Relaxed structures from a DFT study of an adlayer of RuCp on Ru(0001)

They can include metastable forms and reference structures, such as a clean host or a free molecule. Learned potentials proposed many of the starting structures, and made any amorphous part.

A slab (C20H20Ru68), relaxed in rev-vdW-DF2 with the first 32 atoms held:
108
Lattice="10.8425 0 0 -5.4212 9.3898 0 0 0 25" pbc="T T F"
Ru 0 1.565 6
Ru 2.711 1.565 6
Ru 5.421 1.565 6
Ru 8.132 1.565 6
Ru -1.355 3.912 6
Ru 1.355 3.912 6
Ru 4.066 3.912 6
Ru 6.777 3.912 6
Ru -2.711 6.26 6
Ru 0 6.26 6
Ru 2.711 6.26 6
Ru 5.421 6.26 6
Ru -4.066 8.607 6
Ru -1.355 8.607 6
Ru 1.355 8.607 6
Ru 4.066 8.607 6
Ru 1.355 0.783 8.138
Ru 4.066 0.783 8.138
Ru 6.777 0.783 8.138
Ru 9.487 0.783 8.138
Ru 0 3.13 8.138
Ru 2.711 3.13 8.138
Ru 5.421 3.13 8.138
Ru 8.132 3.13 8.138
Ru -1.355 5.477 8.138
Ru 1.355 5.477 8.138
Ru 4.066 5.477 8.138
Ru 6.777 5.477 8.138
Ru -2.711 7.825 8.138
Ru 0 7.825 8.138
Ru 2.711 7.825 8.138
Ru 5.421 7.825 8.138
Ru 2.709 1.57 10.249
Ru 5.419 6.264 10.249
Ru 0.004 1.551 10.267
Ru 5.423 1.569 10.272
Ru 8.145 1.572 10.255
Ru -1.353 3.914 10.275
Ru 1.36 3.911 10.254
Ru 4.072 3.9 10.291
Ru 6.774 3.905 10.278
Ru 2.714 6.246 10.266
Ru -2.709 6.264 10.271
Ru 0.013 6.266 10.255
Ru -4.06 8.593 10.291
Ru -1.359 8.599 10.278
Ru 1.356 8.61 10.274
Ru 4.071 8.606 10.255
Ru 1.331 0.752 12.342
Ru 6.785 0.772 12.33
Ru 9.488 0.765 12.308
Ru -0.008 3.127 12.315
Ru -1.348 5.469 12.329
Ru 1.356 5.461 12.308
Ru 4.044 5.452 12.345
Ru 2.701 7.824 12.312
Ru 4.069 0.728 12.382
Ru 5.416 3.107 12.399
Ru 2.706 3.245 12.407
Ru 8.15 3.183 12.354
Ru 6.779 5.424 12.388
Ru -2.714 7.798 12.399
Ru 0.017 7.877 12.353
Ru 5.416 7.933 12.401
Ru 2.77 1.633 14.385
Ru 5.488 6.311 14.402
Ru 5.35 1.096 14.5
Ru -2.775 5.762 14.507
H -0.23 2.112 14.679
H 0.234 5.636 14.73
H 2.458 6.606 14.688
H 8.342 0.853 14.752
H 7.207 3.262 15.193
H -4.63 9.055 15.217
C 0.657 1.916 15.286
C -0.659 5.742 15.345
C 3.361 6.516 15.294
H -1.009 7.965 15.311
C 7.456 1.03 15.359
H 3.662 4.286 15.398
C 1.186 0.614 15.575
C 6.861 2.308 15.592
C 3.987 5.285 15.682
C -1.31 6.977 15.66
H 3.946 8.645 15.67
H 1.378 3.962 15.847
C 4.136 7.587 15.809
C 1.499 2.884 15.895
H -1.2 3.621 15.866
C -1.415 4.683 15.927
C 6.647 0.042 15.996
H 1.397 8.359 15.996
C 2.309 0.793 16.442
C 5.731 2.117 16.449
C 5.096 5.616 16.524
C -2.418 6.679 16.518
C 2.508 2.189 16.623
C 5.195 7.033 16.584
C 5.592 0.719 16.691
C -2.489 5.265 16.672
H 5.111 2.908 16.846
H 2.903 0 16.877
H 5.735 4.91 17.037
H -3.068 7.407 16.982
H 5.902 7.615 17.164
H 4.855 0.239 17.327
H 3.253 2.656 17.258
H 7.653 4.707 17.285

A slab (C20H20Ru68), relaxed in rev-vdW-DF2 with the first 32 atoms held:
108
Lattice="10.8425 0 0 -5.4212 9.3898 0 0 0 25" pbc="T T F"
Ru 0 1.565 6
Ru 2.711 1.565 6
Ru 5.421 1.565 6
Ru 8.132 1.565 6
Ru -1.355 3.912 6
Ru 1.355 3.912 6
Ru 4.066 3.912 6
Ru 6.777 3.912 6
Ru -2.711 6.26 6
Ru 0 6.26 6
Ru 2.711 6.26 6
Ru 5.421 6.26 6
Ru -4.066 8.607 6
Ru -1.355 8.607 6
Ru 1.355 8.607 6
Ru 4.066 8.607 6
Ru 1.355 0.783 8.138
Ru 4.066 0.783 8.138
Ru 6.777 0.783 8.138
Ru 9.487 0.783 8.138
Ru 0 3.13 8.138
Ru 2.711 3.13 8.138
Ru 5.421 3.13 8.138
Ru 8.132 3.13 8.138
Ru -1.355 5.477 8.138
Ru 1.355 5.477 8.138
Ru 4.066 5.477 8.138
Ru 6.777 5.477 8.138
Ru -2.711 7.825 8.138
Ru 0 7.825 8.138
Ru 2.711 7.825 8.138
Ru 5.421 7.825 8.138
Ru 2.708 1.569 10.249
Ru 5.419 6.264 10.249
Ru 0.003 1.551 10.266
Ru 5.423 1.569 10.271
Ru 8.145 1.571 10.255
Ru -1.354 3.915 10.273
Ru 1.36 3.911 10.255
Ru 4.072 3.898 10.291
Ru 6.773 3.903 10.277
Ru 2.714 6.246 10.266
Ru -2.709 6.264 10.271
Ru 0.013 6.267 10.256
Ru -4.06 8.594 10.29
Ru -1.358 8.6 10.279
Ru 1.357 8.609 10.276
Ru 4.071 8.605 10.254
Ru 1.334 0.758 12.345
Ru 6.784 0.775 12.33
Ru 9.488 0.766 12.307
Ru -0.01 3.13 12.311
Ru 4.04 5.446 12.341
Ru -1.347 5.466 12.329
Ru 1.356 5.46 12.308
Ru 2.703 7.821 12.316
Ru 4.068 0.731 12.388
Ru 5.417 3.103 12.399
Ru 2.704 3.234 12.4
Ru 8.149 3.181 12.352
Ru 6.78 5.422 12.38
Ru -2.715 7.802 12.398
Ru 0.019 7.877 12.354
Ru 5.417 7.94 12.409
Ru 2.779 1.609 14.405
Ru 5.478 6.322 14.382
Ru 5.358 1.062 14.511
Ru -2.784 5.798 14.496
H 8.368 1.029 14.724
H -0.254 1.814 14.695
H 2.495 6.868 14.679
H 0.199 5.501 14.755
H 3.443 4.388 15.178
H -0.884 7.936 15.164
C 7.475 1.091 15.344
C 0.651 1.762 15.302
C 3.374 6.64 15.286
H 7.053 3.299 15.365
C -0.683 5.702 15.36
H -4.397 8.939 15.441
C 3.865 5.319 15.55
H 1.168 3.917 15.635
C -1.251 6.995 15.574
C 1.319 0.561 15.712
C 6.784 2.294 15.693
C 1.392 2.869 15.793
H 1.583 8.331 15.815
C 4.243 7.572 15.913
H 4.15 8.654 15.887
C 1.336 9.382 15.902
H -1.365 3.663 16.021
C -1.514 4.739 16.007
C 4.994 5.447 16.417
C -2.389 6.84 16.429
C 2.419 0.945 16.544
C 5.692 1.938 16.549
C 2.471 2.366 16.575
C 5.233 6.834 16.627
C 5.667 0.519 16.663
C -2.558 5.448 16.69
H 5.57 4.628 16.831
H -2.995 7.651 16.81
H 5.02 2.628 17.039
H 3.079 0.269 17.071
H 3.162 2.982 17.139
H 7.532 4.994 17.328
H 5.994 7.264 17.268
H -0.433 9.309 17.262

A slab (C20H20Ru68), relaxed in rev-vdW-DF2 with the first 32 atoms held:
108
Lattice="10.8425 0 0 -5.4212 9.3898 0 0 0 25" pbc="T T F"
Ru 0 1.565 6
Ru 2.711 1.565 6
Ru 5.421 1.565 6
Ru 8.132 1.565 6
Ru -1.355 3.912 6
Ru 1.355 3.912 6
Ru 4.066 3.912 6
Ru 6.777 3.912 6
Ru -2.711 6.26 6
Ru 0 6.26 6
Ru 2.711 6.26 6
Ru 5.421 6.26 6
Ru -4.066 8.607 6
Ru -1.355 8.607 6
Ru 1.355 8.607 6
Ru 4.066 8.607 6
Ru 1.355 0.783 8.138
Ru 4.066 0.783 8.138
Ru 6.777 0.783 8.138
Ru 9.487 0.783 8.138
Ru 0 3.13 8.138
Ru 2.711 3.13 8.138
Ru 5.421 3.13 8.138
Ru 8.132 3.13 8.138
Ru -1.355 5.477 8.138
Ru 1.355 5.477 8.138
Ru 4.066 5.477 8.138
Ru 6.777 5.477 8.138
Ru -2.711 7.825 8.138
Ru 0 7.825 8.138
Ru 2.711 7.825 8.138
Ru 5.421 7.825 8.138
Ru 0.009 1.579 10.243
Ru 5.432 1.578 10.245
Ru -2.697 6.272 10.245
Ru 2.726 6.271 10.246
Ru 2.714 1.559 10.275
Ru 8.135 1.558 10.274
Ru -1.337 3.922 10.266
Ru 1.359 3.913 10.288
Ru 4.083 3.921 10.269
Ru 6.778 3.915 10.286
Ru 0.005 6.252 10.275
Ru 5.426 6.252 10.275
Ru -4.052 8.614 10.26
Ru -1.359 8.611 10.288
Ru 1.369 8.614 10.261
Ru 4.06 8.613 10.288
Ru -0.002 7.908 12.345
Ru 5.417 7.907 12.342
Ru 1.256 0.745 12.393
Ru 4.162 0.733 12.376
Ru 6.679 0.745 12.397
Ru 9.58 0.734 12.377
Ru 0.021 3.145 12.354
Ru 5.444 3.144 12.356
Ru 2.718 3.205 12.358
Ru 8.139 3.212 12.35
Ru -1.428 5.447 12.406
Ru 1.473 5.417 12.367
Ru 3.993 5.444 12.411
Ru 6.892 5.421 12.37
Ru -2.702 7.843 12.353
Ru 2.719 7.84 12.351
Ru 2.629 1.415 14.237
Ru 8.051 1.451 14.235
Ru 0.027 6.153 14.225
Ru 5.45 6.159 14.231
H -3.048 7.759 15.093
H 2.262 7.913 15.079
H 3.867 3.88 15.22
H -1.864 4.074 15.161
H 5.38 8.893 15.256
H -0.228 8.81 15.398
H -0.21 2.002 15.514
C -3.928 7.295 15.534
C 1.449 7.343 15.525
H 5.216 1.588 15.619
C 3.454 2.961 15.636
C 8.698 3.114 15.593
C 5.622 7.901 15.621
C 0.115 7.828 15.702
C 9.591 2.023 15.806
C 4.176 1.755 15.869
H 6.489 3.303 15.93
H 1.277 3.439 15.87
H 2.36 5.348 15.936
C 2.082 2.723 15.979
C 7.387 2.698 15.997
C 1.49 5.993 15.971
H 7.625 5.26 16.119
C 6.817 5.976 16.054
C 3.254 0.777 16.347
C 8.831 0.931 16.319
C -0.653 6.79 16.318
C 4.741 6.968 16.256
C 7.473 1.349 16.449
C 1.964 1.375 16.429
C 0.188 5.652 16.461
C 5.471 5.772 16.499
H 3.698 7.129 16.504
H -1.692 6.846 16.624
H -1.938 9.146 16.629
H 3.791 9.347 16.602
H 1.069 0.886 16.799
H 6.668 0.741 16.854
H -0.112 4.699 16.892
H 5.08 4.875 16.973

A slab (C20H20Ru68), relaxed in rev-vdW-DF2 with the first 32 atoms held:
108
Lattice="10.8425 0 0 -5.4212 9.3898 0 0 0 25" pbc="T T F"
Ru 0 1.565 6
Ru 2.711 1.565 6
Ru 5.421 1.565 6
Ru 8.132 1.565 6
Ru -1.355 3.912 6
Ru 1.355 3.912 6
Ru 4.066 3.912 6
Ru 6.777 3.912 6
Ru -2.711 6.26 6
Ru 0 6.26 6
Ru 2.711 6.26 6
Ru 5.421 6.26 6
Ru -4.066 8.607 6
Ru -1.355 8.607 6
Ru 1.355 8.607 6
Ru 4.066 8.607 6
Ru 1.355 0.783 8.138
Ru 4.066 0.783 8.138
Ru 6.777 0.783 8.138
Ru 9.487 0.783 8.138
Ru 0 3.13 8.138
Ru 2.711 3.13 8.138
Ru 5.421 3.13 8.138
Ru 8.132 3.13 8.138
Ru -1.355 5.477 8.138
Ru 1.355 5.477 8.138
Ru 4.066 5.477 8.138
Ru 6.777 5.477 8.138
Ru -2.711 7.825 8.138
Ru 0 7.825 8.138
Ru 2.711 7.825 8.138
Ru 5.421 7.825 8.138
Ru -0.003 1.568 10.236
Ru 4.08 8.61 10.244
Ru 2.715 1.568 10.257
Ru 5.428 1.571 10.255
Ru 8.138 1.559 10.269
Ru -1.351 3.915 10.276
Ru 1.373 3.913 10.251
Ru 4.069 3.897 10.295
Ru 6.784 3.916 10.258
Ru -2.707 6.257 10.296
Ru 0.028 6.271 10.27
Ru 2.717 6.258 10.271
Ru 5.435 6.266 10.256
Ru -4.052 8.591 10.289
Ru -1.355 8.599 10.295
Ru 1.352 8.604 10.274
Ru 1.339 0.772 12.302
Ru 6.785 0.766 12.348
Ru 9.487 0.793 12.304
Ru 8.155 3.147 12.344
Ru 0 3.159 12.303
Ru 4.158 5.426 12.35
Ru 5.415 7.837 12.334
Ru 4.037 0.738 12.393
Ru 2.704 3.121 12.381
Ru 5.416 3.198 12.4
Ru -1.245 5.425 12.353
Ru 1.29 5.417 12.402
Ru 6.701 5.437 12.42
Ru 0.035 7.831 12.363
Ru -2.72 7.907 12.429
Ru 2.727 7.991 12.375
Ru 2.743 6.401 14.191
Ru -2.681 5.935 14.286
Ru 5.303 1.489 14.419
Ru 2.668 1.241 14.474
H -0.413 1.233 14.591
H 8.011 2.763 14.852
H 7.79 0.073 15.145
H 0.921 3.515 15.147
H 0.119 6.483 15.086
C 0.483 1.317 15.206
H 5.481 6.161 15.244
C 7.225 2.232 15.392
C 1.16 2.528 15.535
H 3.816 4.069 15.526
C 7.119 0.82 15.56
C 4.466 6.211 15.637
C -0.844 6.32 15.566
H -1.708 8.377 15.597
H -4.461 8.584 15.666
C 1.194 0.242 15.809
H -0.926 4.087 15.839
C 3.587 5.092 15.813
C -1.816 7.324 15.845
C -1.397 5.059 15.938
C 6.104 2.84 16.034
H 5.882 3.899 16.045
C 3.76 7.39 16.025
H 4.146 8.406 16.012
C 2.343 5.583 16.306
C 5.96 0.564 16.364
C 2.45 7 16.42
C 2.212 2.214 16.453
C -2.688 5.294 16.505
C -2.946 6.688 16.453
C 2.247 0.799 16.614
H 1.467 5.002 16.576
C 5.355 1.811 16.677
H 0.17 8.98 16.676
H -3.841 7.164 16.84
H 1.668 7.662 16.774
H 2.835 2.941 16.958
H 7.519 4.544 16.957
H 2.921 0.239 17.257
H 4.504 1.955 17.33
